Relaxed structures from a DFT study of WF6 adsorbed on hydroxylated hexagonal La2O3(0001), with 10.0 OH per nm²

They can include metastable forms and reference structures, such as a clean host or a free molecule. Learned potentials proposed many of the starting structures, and made any amorphous part.

A slab (F6H12La36O60W), relaxed in r2SCAN+rVV10 with the first 45 atoms held:
115
Lattice="11.7859 0 0 -5.893 10.2069 0 0 0 33" pbc="T T F"
O 1.963 1.134 5
O 5.891 1.134 5
O 9.82 1.134 5
O -0.001 4.536 5
O 3.927 4.536 5
O 7.856 4.536 5
O -1.966 7.938 5
O 1.963 7.938 5
O 5.891 7.938 5
La -0.001 2.267 5.603
La 3.928 2.267 5.603
La 7.856 2.267 5.603
La -1.965 5.67 5.603
La 1.963 5.67 5.603
La 5.892 5.67 5.603
La -3.93 9.072 5.603
La -0.001 9.072 5.603
La 3.928 9.072 5.603
O 3.926 0 7.106
O 7.855 0 7.106
O 11.784 0 7.106
O 1.962 3.402 7.106
O 5.891 3.402 7.106
O 9.82 3.402 7.106
O -0.002 6.805 7.106
O 3.926 6.805 7.106
O 7.855 6.805 7.106
La 1.96 1.131 8.585
La 5.888 1.131 8.585
La 9.817 1.131 8.585
La -0.005 4.533 8.585
La 3.924 4.533 8.585
La 7.853 4.533 8.585
La -1.969 7.936 8.585
La 1.96 7.936 8.585
La 5.888 7.936 8.585
O -0.004 2.265 9.241
O 3.924 2.265 9.241
O 7.853 2.265 9.241
O -1.968 5.668 9.241
O 1.96 5.668 9.241
O 5.889 5.668 9.241
O -3.933 9.07 9.241
O -0.004 9.07 9.241
O 3.924 9.07 9.241
O 5.893 1.03 11.031
O 1.894 1.155 11.042
O 9.879 1.174 11.043
O 5.891 7.948 10.966
O 3.985 4.575 11.086
O 7.782 4.563 11.076
O -1.935 7.887 11.134
O 1.934 7.896 11.144
O -0.006 4.583 11.237
La 3.909 2.215 11.682
La 7.857 2.221 11.672
La 2.055 5.629 11.749
La 5.894 5.79 11.737
La -0.01 9.052 11.665
La -0.001 2.267 11.756
La -2.077 5.633 11.76
La -3.975 9.085 11.766
La 3.988 9.107 11.767
O 5.876 2.792 13.204
O 2.555 3.22 13.333
O 9.175 3.23 13.334
O -4.084 7.14 13.271
O 4.056 7.302 13.339
O 5.948 9.88 13.297
O 3.69 0.214 13.401
O 8.173 0.195 13.481
H 5.878 3.681 13.657
O 0.045 8.68 14.036
O -1.702 5.825 14.133
O 1.739 5.824 14.134
O -0.046 2.463 14.182
O 5.853 5.172 14.235
La 5.863 0.805 14.666
La 1.914 1.332 14.745
La 9.759 1.442 14.795
La 5.945 7.77 14.774
La 3.699 4.572 14.903
La 8.059 4.646 14.862
La 2.105 7.947 14.9
La -1.989 7.965 14.981
La 0.006 4.636 15.164
O 4.199 2.248 15.739
O 7.475 2.343 15.727
O -3.917 9.321 15.702
F 4.087 9.363 15.956
O 3.928 6.601 16.169
O -1.894 3.622 16.315
O 7.905 6.586 16.251
O 0.063 6.871 16.274
O 1.834 3.494 16.358
F -0.126 0.736 16.473
H -4.229 9.2 16.606
O -1.113 9.658 16.624
H 4.111 2.233 16.696
H 7.676 2.229 16.662
O 1.304 9.674 16.671
H 0.295 9.625 16.938
H 3.94 6.932 17.074
H 9.774 3.297 17.212
H 7.736 6.794 17.173
H 0.067 7.173 17.187
H -1.743 10.062 17.223
H 1.822 3.314 17.302
H 1.842 10.075 17.363
F 5.955 8.533 17.464
O 9.447 1.026 17.662
W 4.744 10.014 17.957
F 3.542 8.553 18.155
F 0.371 0.611 18.728
F 4.436 9.932 19.794

A slab (F6H12La36O60W), relaxed in r2SCAN+rVV10 with the first 45 atoms held:
115
Lattice="11.7859 0 0 -5.893 10.2069 0 0 0 33" pbc="T T F"
O 1.963 1.134 5
O 5.891 1.134 5
O 9.82 1.134 5
O -0.001 4.536 5
O 3.927 4.536 5
O 7.856 4.536 5
O -1.966 7.938 5
O 1.963 7.938 5
O 5.891 7.938 5
La -0.001 2.267 5.603
La 3.928 2.267 5.603
La 7.856 2.267 5.603
La -1.965 5.67 5.603
La 1.963 5.67 5.603
La 5.892 5.67 5.603
La -3.93 9.072 5.603
La -0.001 9.072 5.603
La 3.928 9.072 5.603
O 3.926 0 7.106
O 7.855 0 7.106
O 11.784 0 7.106
O 1.962 3.402 7.106
O 5.891 3.402 7.106
O 9.82 3.402 7.106
O -0.002 6.805 7.106
O 3.926 6.805 7.106
O 7.855 6.805 7.106
La 1.96 1.131 8.585
La 5.888 1.131 8.585
La 9.817 1.131 8.585
La -0.005 4.533 8.585
La 3.924 4.533 8.585
La 7.853 4.533 8.585
La -1.969 7.936 8.585
La 1.96 7.936 8.585
La 5.888 7.936 8.585
O -0.004 2.265 9.241
O 3.924 2.265 9.241
O 7.853 2.265 9.241
O -1.968 5.668 9.241
O 1.96 5.668 9.241
O 5.889 5.668 9.241
O -3.933 9.07 9.241
O -0.004 9.07 9.241
O 3.924 9.07 9.241
O 5.893 1.03 11.031
O 1.894 1.155 11.042
O 9.879 1.174 11.043
O 5.891 7.948 10.966
O 3.985 4.575 11.086
O 7.782 4.563 11.076
O -1.935 7.886 11.133
O 1.934 7.896 11.143
O -0.005 4.583 11.237
La 3.91 2.215 11.681
La 7.857 2.22 11.672
La 5.894 5.79 11.737
La -0.01 9.051 11.664
La -0.001 2.267 11.756
La -2.078 5.632 11.76
La 2.055 5.629 11.75
La -3.975 9.084 11.765
La 3.988 9.107 11.767
O 5.875 2.792 13.205
O 2.555 3.219 13.332
O 9.175 3.229 13.334
O -4.082 7.139 13.271
O 4.056 7.303 13.339
O 5.949 9.881 13.298
O 3.691 0.21 13.4
O 8.174 0.197 13.48
H 5.879 3.681 13.656
O 0.048 8.678 14.035
O -1.701 5.823 14.133
O 1.742 5.822 14.135
O -0.046 2.463 14.182
O 5.854 5.171 14.234
La 5.864 0.803 14.665
La 1.913 1.329 14.743
La 9.759 1.441 14.795
La 5.946 7.769 14.773
La 3.7 4.568 14.903
La 8.061 4.646 14.863
La 2.106 7.944 14.902
La -1.989 7.965 14.978
La 0.007 4.635 15.165
O 4.199 2.243 15.738
O 7.475 2.342 15.727
O -3.915 9.322 15.704
F 4.088 9.363 15.956
O 3.932 6.599 16.167
O 7.906 6.586 16.25
O -1.893 3.621 16.315
O 0.067 6.87 16.273
O 1.836 3.491 16.358
F -0.125 0.736 16.475
H -4.225 9.198 16.608
O -1.11 9.651 16.621
H 4.103 2.23 16.695
H 7.673 2.225 16.662
O 1.305 9.672 16.674
H 0.295 9.624 16.938
H 3.946 6.927 17.073
H 9.774 3.293 17.211
H 7.74 6.794 17.173
H 0.068 7.176 17.185
H -1.744 10.06 17.213
H 1.817 3.311 17.302
H 1.841 10.076 17.366
F 5.957 8.534 17.464
O 9.445 1.024 17.661
W 4.743 10.013 17.957
F 3.543 8.55 18.151
F 0.366 0.613 18.731
F 4.431 9.928 19.793
